Relaxed point defects in In3AlAs4 (P-43m)

Each is one defect in a periodic cell, named by the atoms that it adds and removes. Nearby atoms may have rearranged, and its site needn't be the most stable one. Unless it was free, the lattice is the bulk crystal's, which may come from another functional.

Zn in place of one In atom (Al6As24In17Zn, charge +1), relaxed in r2SCAN+rVV10:
48
Lattice="-5.9717 -5.9717 5.9717 -5.9717 5.9717 5.9717 -5.9717 0 -11.9433" pbc="T T T"
In -8.877 -0.042 -8.98
As -6.874 1.369 -7.919
Al -5.81 -0.023 -6.108
In -8.919 -2.843 -5.975
In -9.039 3.158 -5.927
As -7.35 -1.317 -4.574
As -10.461 1.411 -4.583
As -4.513 1.431 -4.575
As -13.375 -1.379 -4.52
As -11.018 -4.596 -4.047
In -5.963 -2.95 -3.015
Zn -11.955 -2.489 -2.978
In -8.921 0.038 -2.951
In -2.984 0 -2.987
In -11.948 2.941 -2.978
In -5.938 2.958 -2.983
As -10.516 -1.379 -1.451
As -4.539 -1.421 -1.432
As -13.438 1.418 -1.369
As -7.325 1.409 -1.405
As -10.416 4.374 -1.408
In -8.965 -2.98 -0.06
Al -11.903 0.036 -0.001
Al -5.936 -0.022 0.043
Al -0.159 -0.021 0.131
In -8.877 2.888 0.065
As -7.407 -1.456 1.416
As -13.323 -1.41 1.432
As -7.401 4.546 1.433
As -10.504 1.42 1.47
As -4.526 1.428 1.495
In -6 -3.007 2.989
In -8.958 -0.052 2.984
In -14.999 -0.041 3.005
In -5.978 3.015 3.012
As -4.581 -1.408 4.549
As -13.386 1.434 4.478
As -7.411 1.418 4.501
As -7.432 -4.536 4.575
As -10.509 -1.452 4.557
Al -11.981 -0.02 5.931
In -9.038 2.887 5.905
In -8.956 -2.979 6.031
Al -6.015 0.036 5.973
As -10.59 1.412 7.379
As -7.493 4.37 7.378
In -8.989 0.045 8.924
As -10.576 -1.308 10.535

Zn in place of one In atom (Al12As48In35Zn, charge -1), relaxed in r2SCAN+rVV10:
96
Lattice="5.9717 11.9433 5.9717 5.9717 5.9717 -11.9433 -5.9717 11.9433 -5.9717" pbc="T T T"
Al 0.025 17.945 -17.874
As 1.324 19.44 -16.403
In 2.936 17.967 -14.965
In 2.988 11.949 -14.918
In 0 14.945 -14.928
As 1.437 16.5 -13.372
As 4.526 19.34 -13.368
As 4.533 25.297 -13.375
In 2.983 14.922 -11.95
Al -0.024 17.941 -11.98
In 2.938 20.934 -11.996
In 3.037 8.993 -11.894
Al 0.006 11.938 -11.94
Al 5.953 11.901 -11.906
Al 5.963 17.913 -11.948
Al 5.968 23.88 -11.94
As 1.436 13.361 -10.509
As -1.423 16.497 -10.521
As 4.54 16.485 -10.512
As 1.427 19.343 -10.539
As 4.527 22.448 -10.529
As 7.395 25.318 -10.515
As 4.645 10.429 -10.418
In 0.02 8.961 -8.953
Zn 5.974 8.96 -8.955
In 3.033 11.903 -8.991
In -0.003 14.924 -8.959
In 5.971 14.914 -8.958
In 2.98 17.927 -8.965
In 5.971 20.909 -8.956
In 2.986 23.89 -8.968
In 3.037 6.027 -8.924
In 8.909 11.902 -8.926
In -2.988 11.955 -8.946
In 8.961 17.93 -8.95
As 4.65 7.492 -7.485
As 7.3 10.431 -7.497
As 1.45 10.523 -7.4
As -1.433 13.382 -7.381
As 4.545 13.359 -7.394
As 1.429 16.492 -7.404
As 7.4 16.487 -7.407
As 4.549 19.341 -7.396
As 10.518 19.342 -7.38
As 1.426 22.457 -7.411
As 7.414 22.45 -7.389
As 4.55 25.313 -7.402
In 2.992 2.994 -5.978
Al 0.008 5.966 -5.973
In 3.034 8.923 -6.022
In -2.986 8.966 -5.966
Al 0 11.932 -5.974
Al 5.996 11.902 -6.006
In 2.989 14.922 -5.98
In 8.962 14.925 -5.971
Al -0.007 17.906 -5.966
Al 5.983 17.915 -5.964
In 2.987 20.902 -5.972
In -3.034 14.895 -5.929
As 1.435 7.414 -4.566
As 4.535 10.52 -4.556
As 7.391 13.364 -4.562
As -1.442 10.531 -4.529
As 1.419 13.377 -4.548
As -1.453 16.491 -4.545
As 4.538 16.49 -4.544
As 10.504 16.499 -4.547
As 7.416 19.348 -4.548
As 1.42 19.35 -4.545
As 4.54 22.462 -4.534
In 0.003 2.988 -2.965
In 2.983 5.977 -2.994
In -0.003 8.953 -2.99
In 5.968 8.953 -3.005
In 2.989 11.945 -2.994
In -0.023 14.925 -2.988
In 5.985 14.931 -2.991
In 2.987 17.923 -2.983
In -0.009 20.901 -2.97
As 1.44 4.555 -1.423
As -1.412 7.389 -1.413
As 4.549 7.401 -1.429
As 1.429 10.52 -1.434
As 4.551 13.373 -1.428
As 1.424 16.485 -1.437
As 7.417 16.504 -1.446
As 4.551 19.35 -1.423
As 1.422 22.471 -1.42
In 2.981 8.951 0
Al 5.976 11.939 0.002
In 2.989 14.93 -0.002
As 1.429 7.392 1.42
As 4.537 10.519 1.43
As 1.422 13.375 1.422
As 7.397 13.383 1.425
As 4.545 16.489 1.434

One As vacancy (Al6As23In18, charge +3), relaxed in r2SCAN+rVV10:
47
Lattice="-5.9717 -5.9717 5.9717 -5.9717 5.9717 5.9717 -5.9717 0 -11.9433" pbc="T T T"
As -7.439 -1.463 -10.466
As -7.421 1.376 -7.411
As -10.482 4.51 -7.431
In -8.648 -2.692 -6.245
In -8.988 2.944 -5.953
Al -5.927 0.049 -5.945
As -7.332 -1.382 -4.487
As -10.505 1.39 -4.54
As -4.531 1.458 -4.534
In -8.935 0.035 -2.978
In -3.012 -0.013 -3.01
In -11.912 2.947 -3.022
In -12.209 -2.688 -2.689
As -10.443 -1.38 -1.371
As -4.535 -1.415 -1.424
As -13.358 1.377 -1.447
As -7.395 1.451 -1.437
As -10.559 4.538 -1.434
Al -5.995 -0.012 -0.021
Al -11.891 0.052 0.05
In -8.942 2.984 0.01
In -8.939 -2.991 0.051
As -13.364 -1.438 1.37
As -7.388 -1.425 1.438
As -4.59 1.42 1.415
As -7.407 4.558 1.425
As -10.465 1.438 1.458
In -5.968 -3.018 2.933
In -3.059 0.017 2.95
In -11.927 -2.981 2.992
In -8.93 -0.018 3.005
In -11.87 2.981 2.986
In -6.009 2.967 2.957
In -14.636 -0.258 3.264
As -7.431 -4.508 4.512
As -4.598 -1.452 4.537
As -10.51 -1.424 4.538
As -7.394 1.427 4.549
As -13.314 1.488 4.585
Al -6.318 5.63 5.636
In -8.976 2.964 5.944
In -9.025 -3.023 5.97
Al -11.92 -0.018 5.987
Al -5.974 0.019 5.975
As -7.419 -1.45 7.346
As -10.507 1.426 7.383
In -8.983 0.01 8.91

One As vacancy (Al6As23In18, charge +1), relaxed in r2SCAN+rVV10:
47
Lattice="-5.9717 -5.9717 5.9717 -5.9717 5.9717 5.9717 -5.9717 0 -11.9433" pbc="T T T"
In -8.974 -0.05 -8.858
As -7.349 1.446 -7.447
As -10.465 -1.56 -7.244
Al -11.926 -0.027 -5.96
Al -5.976 -0.013 -6.01
In -8.927 2.984 -5.942
In -9.055 -3.195 -5.616
As -4.608 1.486 -4.565
As -13.289 -1.51 -4.524
As -7.38 -1.455 -4.54
As -10.504 1.417 -4.528
As -13.413 4.495 -4.488
In -11.72 -3.047 -3.017
In -14.849 -0.007 -2.98
In -8.892 0.02 -2.989
In -3.059 0.028 -3.038
In -11.907 2.989 -2.94
As -10.466 4.7 -1.565
As -16.45 -1.454 -1.454
As -10.427 -1.418 -1.414
As -4.518 -1.421 -1.419
As -13.411 1.465 -1.354
As -7.375 1.461 -1.425
In -8.954 3.069 -0.081
In -8.9 -3.005 0.025
Al -11.944 -0.009 -0.025
Al -5.969 -0.004 0.004
As -13.448 -1.313 1.443
As -10.486 1.465 1.371
As -7.419 4.57 1.429
As -7.361 -1.444 1.458
As -4.535 1.381 1.48
In -15.08 0.398 2.749
In -5.904 -2.99 3.003
In -11.986 -2.902 2.991
In -8.945 0.023 2.953
In -11.896 2.989 2.996
In -6.003 2.969 2.959
As -7.445 -4.51 4.506
As -10.483 -1.416 4.542
As -13.368 1.435 4.508
As -7.385 1.41 4.553
Al -6.307 5.649 5.661
Al -11.952 -0.012 5.947
In -8.984 -3 6.02
In -8.981 2.937 5.967
As -10.503 1.379 7.416

One As vacancy (Al6As23In18, charge -1), relaxed in r2SCAN+rVV10:
47
Lattice="-5.9717 -5.9717 5.9717 -5.9717 5.9717 5.9717 -5.9717 0 -11.9433" pbc="T T T"
Al -6.196 0.237 -11.668
In -9.046 -0.129 -8.738
As -7.435 1.469 -7.439
As -10.476 -1.678 -7.107
Al -5.945 0.04 -6.08
In -8.976 3.041 -5.977
Al -11.956 -0.073 -5.89
In -8.849 -3.36 -5.538
As -7.3 -1.416 -4.595
As -4.537 1.469 -4.588
As -10.492 1.427 -4.538
As -13.387 -1.483 -4.448
In -11.966 -3.617 -3.575
In -8.94 -0.085 -3.012
In -3.017 0.023 -3.008
In -11.878 3.047 -2.98
In -14.916 -0.01 -2.875
As -10.582 -1.703 -1.73
As -10.384 4.795 -1.673
As -4.515 -1.406 -1.395
As -13.286 1.448 -1.419
As -7.408 1.417 -1.447
As -16.595 -1.226 -1.204
Al -11.847 -0.144 -0.187
In -8.946 -2.95 -0.086
In -8.962 3.1 -0.129
Al -5.967 0.043 0.056
As -10.485 1.431 1.292
As -13.33 -1.388 1.37
As -7.384 -1.443 1.443
As -7.402 4.552 1.439
As -1.534 -1.446 1.524
As -4.543 1.431 1.572
In -14.846 0.464 2.572
In -8.949 0.047 2.942
In -11.967 -2.976 2.959
In -11.866 3.006 2.965
In -5.963 -2.989 3.062
In -5.971 3.079 3.103
As -10.54 -1.393 4.517
As -13.314 1.457 4.519
As -7.507 -4.494 4.56
As -7.377 1.403 4.584
In -9.031 -2.929 6.018
Al -11.947 0.02 5.979
In -8.969 2.951 6.003
As -10.512 1.405 7.46

One As vacancy (Al6As23In18, charge -3), relaxed in r2SCAN+rVV10:
47
Lattice="-5.9717 -5.9717 5.9717 -5.9717 5.9717 5.9717 -5.9717 0 -11.9433" pbc="T T T"
As -7.303 -1.265 -10.552
In -8.95 -0.072 -8.842
As -10.442 -1.578 -7.26
As -7.442 1.47 -7.35
Al -6.085 -0.072 -5.966
Al -11.796 -5.489 -5.859
Al -11.914 -0.074 -5.935
In -8.974 3.069 -5.938
In -9.324 -3.742 -5.768
As -7.552 -1.639 -4.67
As -4.622 1.436 -4.561
As -13.228 -1.591 -4.466
As -10.504 1.439 -4.527
In -11.711 -3.711 -3.33
In -6.011 -2.962 -3.007
In -14.78 -0.078 -2.962
In -8.973 -0.136 -3.027
In -3.021 0.022 -3.028
In -11.904 3.081 -2.995
As -10.616 -1.615 -1.58
As -7.432 1.41 -1.479
As -13.292 1.467 -1.451
As -10.446 4.72 -1.518
As -4.533 -1.422 -1.429
As -16.522 -1.284 -1.346
Al -11.913 -0.075 -0.094
In -8.986 3.036 -0.082
In -8.987 -2.961 -0.031
Al -5.965 0.047 -0.003
As -7.406 -1.395 1.422
As -10.512 1.435 1.383
As -7.388 4.527 1.433
As -13.461 -1.263 1.484
As -4.511 1.423 1.48
In -15.098 0.592 2.81
In -12.018 -2.915 2.947
In -5.945 -2.937 2.995
In -8.951 0.056 2.994
In -5.922 3.028 3.05
As -7.449 -4.498 4.474
As -10.523 -1.41 4.552
As -13.313 1.448 4.614
As -7.361 1.429 4.589
In -8.932 -2.952 5.984
Al -11.896 0.039 6.029
In -8.886 3.051 6.026
As -10.413 1.433 7.461

One As vacancy (Al6As23In18, charge -2, atomic moments summing to 0.5 μB), relaxed in r2SCAN+rVV10:
47
Lattice="-5.9717 -5.9717 5.9717 -5.9717 5.9717 5.9717 -5.9717 0 -11.9433" pbc="T T T"
In -9.006 -0.092 -8.788
As -7.427 1.479 -7.411
As -10.465 -1.624 -7.19
Al -6.003 0.004 -6.033
In -8.967 3.055 -5.959
Al -11.939 -0.08 -5.901
Al -12.043 -5.661 -5.775
In -9.001 -3.453 -5.635
As -7.394 -1.489 -4.617
As -4.582 1.473 -4.581
As -10.492 1.433 -4.538
As -13.283 -1.566 -4.44
In -11.789 -3.736 -3.495
In -8.957 -0.098 -3.005
In -3.034 0.026 -3.025
In -11.889 3.058 -2.993
In -14.846 -0.057 -2.92
As -10.595 -1.665 -1.657
As -10.418 4.749 -1.593
As -7.414 1.42 -1.458
As -4.526 -1.415 -1.412
As -13.281 1.45 -1.446
As -16.562 -1.248 -1.264
In -8.956 -2.945 -0.06
Al -11.877 -0.116 -0.141
In -8.978 3.063 -0.101
Al -5.962 0.048 0.029
As -10.497 1.425 1.339
As -7.385 -1.42 1.438
As -13.416 -1.301 1.432
As -7.405 4.54 1.438
As -1.465 -1.384 1.462
As -4.53 1.435 1.528
In -15.018 0.553 2.689
In -12.002 -2.931 2.95
In -5.95 -2.978 3.03
In -8.948 0.046 2.971
In -11.918 3.002 2.966
In -5.95 3.06 3.082
As -7.493 -4.497 4.512
As -10.532 -1.403 4.537
As -7.368 1.41 4.59
As -13.322 1.452 4.558
In -8.977 -2.934 6.009
Al -11.934 0.023 5.996
In -8.945 2.981 6.008
As -10.469 1.4 7.457

One As vacancy (Al6As23In18, atomic moments summing to 0.5 μB), relaxed in r2SCAN+rVV10:
47
Lattice="-5.9717 -5.9717 5.9717 -5.9717 5.9717 5.9717 -5.9717 0 -11.9433" pbc="T T T"
As -7.448 -1.457 -10.445
In -8.992 -0.055 -8.808
As -7.407 1.458 -7.388
As -10.438 -1.612 -7.199
Al -5.981 -0.005 -6.016
Al -11.926 -0.07 -5.933
In -8.937 3.001 -5.909
In -8.923 -3.29 -5.636
As -4.601 1.496 -4.572
As -13.258 -1.555 -4.467
As -7.363 -1.443 -4.54
As -10.503 1.412 -4.53
In -11.679 -3.272 -3.059
In -14.837 -0.017 -3
In -8.921 -0.015 -2.976
In -3.063 0.033 -3.04
In -11.861 3.016 -2.96
As -10.437 4.757 -1.601
As -10.487 -1.472 -1.454
As -16.456 -1.424 -1.43
As -4.514 -1.416 -1.405
As -13.333 1.453 -1.433
As -7.391 1.457 -1.427
In -8.977 3.087 -0.099
In -8.908 -2.971 0.007
Al -11.933 -0.036 -0.044
Al -5.969 0.015 0.016
As -10.503 1.473 1.362
As -7.421 4.563 1.43
As -7.361 -1.429 1.467
As -13.467 -1.281 1.461
As -4.524 1.388 1.492
In -15.14 0.554 2.632
In -5.897 -2.978 3.015
In -12.006 -2.902 2.974
In -8.96 0.041 2.954
In -11.906 2.999 3.011
In -5.993 2.977 2.978
As -7.462 -4.495 4.504
As -10.498 -1.416 4.542
As -13.401 1.435 4.493
As -7.374 1.397 4.568
Al -6.321 5.683 5.679
Al -11.974 0.001 5.933
In -8.972 -2.966 6.04
In -8.971 2.938 5.983
As -10.515 1.379 7.414

One As vacancy (Al12As47In36, charge +2, atomic moments summing to 0.4 μB), relaxed in r2SCAN+rVV10:
95
Lattice="5.9717 11.9433 5.9717 5.9717 5.9717 -11.9433 -5.9717 11.9433 -5.9717" pbc="T T T"
In 2.993 11.949 -14.908
As 4.538 13.386 -13.353
As 1.402 16.545 -13.418
As 4.565 19.407 -13.336
As 4.553 25.338 -13.344
In 2.973 14.966 -11.954
Al -0.004 11.945 -11.929
Al 5.972 11.954 -11.931
Al 0.003 17.921 -11.911
Al 5.964 17.912 -11.928
In 2.991 20.911 -11.879
Al 5.967 23.879 -11.932
As 4.546 10.496 -10.526
As 1.407 13.398 -10.508
As 7.38 13.391 -10.514
As -1.446 16.5 -10.496
As 4.518 16.51 -10.509
As 1.411 19.356 -10.497
As 7.372 19.378 -10.525
As 4.541 22.484 -10.483
As 7.396 25.301 -10.506
In 5.946 14.94 -8.96
In 8.898 17.909 -8.995
In 5.983 26.843 -8.953
In -0.016 8.977 -8.938
In 2.983 11.972 -8.943
In 8.957 12.011 -8.95
In -0.021 14.948 -8.925
In 2.973 17.93 -8.941
In 5.962 20.912 -8.934
In 2.976 23.905 -8.935
In 5.899 9.116 -8.79
As 4.557 7.376 -7.412
As 1.433 10.525 -7.399
As -1.463 13.355 -7.357
As 4.544 13.384 -7.387
As 1.421 16.495 -7.386
As 7.379 16.496 -7.403
As 4.536 19.351 -7.388
As 10.469 19.375 -7.43
As 1.421 22.464 -7.396
As 7.401 22.474 -7.389
As 4.546 25.326 -7.381
As 7.459 10.575 -7.344
Al 11.616 17.599 -6.285
In 2.99 3.001 -5.971
Al -0.002 5.972 -5.955
In 2.988 8.968 -5.957
Al 0.016 11.948 -5.959
In 2.981 14.939 -5.96
In 8.908 14.912 -5.98
Al 0 17.925 -5.97
Al 5.946 17.908 -5.969
In 2.981 20.911 -5.971
Al 5.948 11.964 -5.938
In -2.922 14.965 -5.907
In 8.91 20.893 -5.948
As -1.469 10.554 -4.558
As 1.421 7.405 -4.528
As 4.533 10.521 -4.527
As 1.422 13.385 -4.538
As 7.379 13.385 -4.516
As -1.411 16.524 -4.478
As 4.529 16.497 -4.53
As 10.472 16.47 -4.498
As 1.43 19.349 -4.544
As 7.351 19.355 -4.542
As 4.532 22.469 -4.533
In -0.019 8.98 -2.969
In 5.956 8.961 -2.966
In 2.98 11.961 -2.975
In 5.952 14.947 -2.966
In 0.044 14.952 -2.963
In 2.991 17.938 -2.973
In 8.902 17.949 -2.989
In -0.023 20.885 -3.014
In 2.977 23.924 -3.018
In 2.978 5.969 -2.943
In -2.926 12.003 -2.94
As 1.461 22.443 -1.455
As 1.413 4.49 -1.373
As 4.531 7.407 -1.404
As 1.415 10.538 -1.429
As 4.54 13.378 -1.416
As 1.448 16.513 -1.41
As 7.398 16.5 -1.419
As 4.552 19.356 -1.408
In 2.966 8.969 -0.001
Al 5.958 11.936 -0.003
In 2.994 14.938 0.01
In 2.978 20.872 0.025
As 4.523 10.526 1.43
As 7.389 13.381 1.401
As 4.541 16.498 1.447
In 5.986 14.925 2.963
